Relaxed structures from a DFT study of Si on Sn's site in SnO2 (P42/mnm)

They can include metastable forms, forms that only their symmetry keeps from distorting, and reference structures, such as a clean host or a free molecule. Many lattices were held, and may come from another functional. Learned potentials proposed many of the starting structures, and made any amorphous part.

A supercell with the defect (80 O, 1 Si and 39 Sn atoms, charge +1, net moment 1 μB), relaxed in HSE06:
120
Lattice="9.5191 -4.7596 -6.4013 -4.7596 -9.5191 6.4013 -9.5191 4.7596 -6.4013" pbc="T T T"
O 0.926 -0.943 -11.194
O 1.507 -3.332 -9.629
O -1.508 -1.413 -9.569
Sn 0.004 -0.006 -9.605
O -3.3 1.452 -9.573
O -3.838 -5.678 -8.005
O -0.92 -3.81 -8.01
O 3.858 -3.846 -8.045
Sn -2.407 -2.35 -7.972
Sn 2.405 -2.395 -8.012
O 0.943 -0.927 -8.016
O -3.929 -0.864 -7.76
O -5.622 0.832 -7.761
O -3.292 -8.067 -6.402
O -1.453 -6.215 -6.402
O 3.309 -6.214 -6.402
Sn -4.763 -4.768 -6.402
Sn 4.758 -4.763 -6.402
Sn -0.009 -4.737 -6.402
O -3.282 -3.333 -6.402
O 1.478 -3.304 -6.402
O 6.211 -3.312 -6.402
O -1.43 -1.458 -6.402
O -6.154 -1.384 -6.402
Si -4.921 -0.16 -6.402
Sn 0.038 -0.018 -6.402
O -3.414 1.338 -6.402
O -8.096 1.476 -6.402
Sn -9.501 4.743 -6.402
O -3.929 -0.865 -5.044
O -5.622 0.832 -5.044
O -5.68 -8.604 -4.801
O -0.91 -8.597 -4.792
O 3.823 -8.603 -4.801
Sn -7.141 -7.156 -4.812
Sn -2.378 -7.135 -4.801
Sn 2.38 -7.123 -4.799
Sn 7.128 -7.113 -4.792
O -3.838 -5.678 -4.799
O 0.923 -5.67 -4.801
O 5.673 -5.664 -4.759
O -5.681 -3.819 -4.815
O -0.92 -3.81 -4.794
O 3.858 -3.846 -4.76
Sn -7.134 -2.359 -4.804
Sn -2.407 -2.35 -4.832
Sn 2.405 -2.395 -4.792
O -8.599 -0.911 -4.811
O 0.943 -0.927 -4.788
Sn -7.111 2.35 -4.83
Sn -4.754 0.004 -3.296
O -1.408 -11.028 -3.233
Sn 0.013 -9.525 -3.203
Sn 4.765 -9.496 -3.191
O -3.306 -8.06 -3.198
O 1.469 -8.059 -3.202
O 6.183 -8.005 -3.175
O -6.207 -6.209 -3.23
O -1.459 -6.212 -3.2
O 3.314 -6.201 -3.18
Sn -9.506 -4.765 -3.2
Sn -4.754 -4.737 -3.211
Sn -0.002 -4.749 -3.202
O -8.05 -3.299 -3.201
O 1.507 -3.332 -3.176
O -3.336 -3.246 -3.227
O -10.978 -1.452 -3.203
O -6.205 -1.442 -3.223
O -1.507 -1.413 -3.235
Sn -9.521 0.011 -3.201
Sn 0.004 -0.006 -3.2
O -3.299 1.451 -3.231
Sn 4.765 -4.755 -3.106
Sn 2.379 -11.916 -1.591
O 0.935 -10.443 -1.602
O -5.699 -8.605 -1.577
O -0.917 -8.605 -1.604
O 3.838 -8.579 -1.588
Sn -7.093 -7.108 -1.645
Sn -2.377 -7.136 -1.604
Sn 2.385 -7.119 -1.599
O -8.589 -5.713 -1.577
O -3.849 -5.675 -1.603
O 0.92 -5.67 -1.591
O -10.429 -3.837 -1.61
O -5.696 -3.843 -1.602
O -0.94 -3.821 -1.613
Sn -11.897 -2.376 -1.602
Sn -7.14 -2.364 -1.604
Sn -2.391 -2.354 -1.611
Sn 2.408 -2.41 -1.573
O -8.596 -0.91 -1.601
O -3.846 -0.904 -1.644
O 0.926 -0.943 -1.61
O -1.44 -10.987 -0.001
O 3.301 -10.986 -0.001
Sn 0.01 -9.516 -0.001
O -3.298 -8.06 -0.001
O 1.479 -8.032 -0.001
O -10.98 -6.192 -0.001
O -6.24 -6.249 -0.001
O -1.467 -6.21 -0.001
Sn -9.519 -4.737 -0.001
Sn -4.755 -4.743 -0.001
Sn -0.024 -4.743 -0.001
O -8.056 -3.295 -0.001
O -3.315 -3.276 -0.001
O -1.47 -1.443 -0.001
O 0.935 -10.443 1.6
O -5.699 -8.605 1.576
O -0.917 -8.605 1.602
Sn -7.093 -7.108 1.643
Sn -2.377 -7.136 1.602
O -8.589 -5.713 1.575
O -3.849 -5.675 1.602
O -0.94 -3.821 1.611
O -1.408 -11.028 3.232
O -3.306 -8.06 3.197
O -6.207 -6.209 3.228
O -5.68 -8.604 4.799
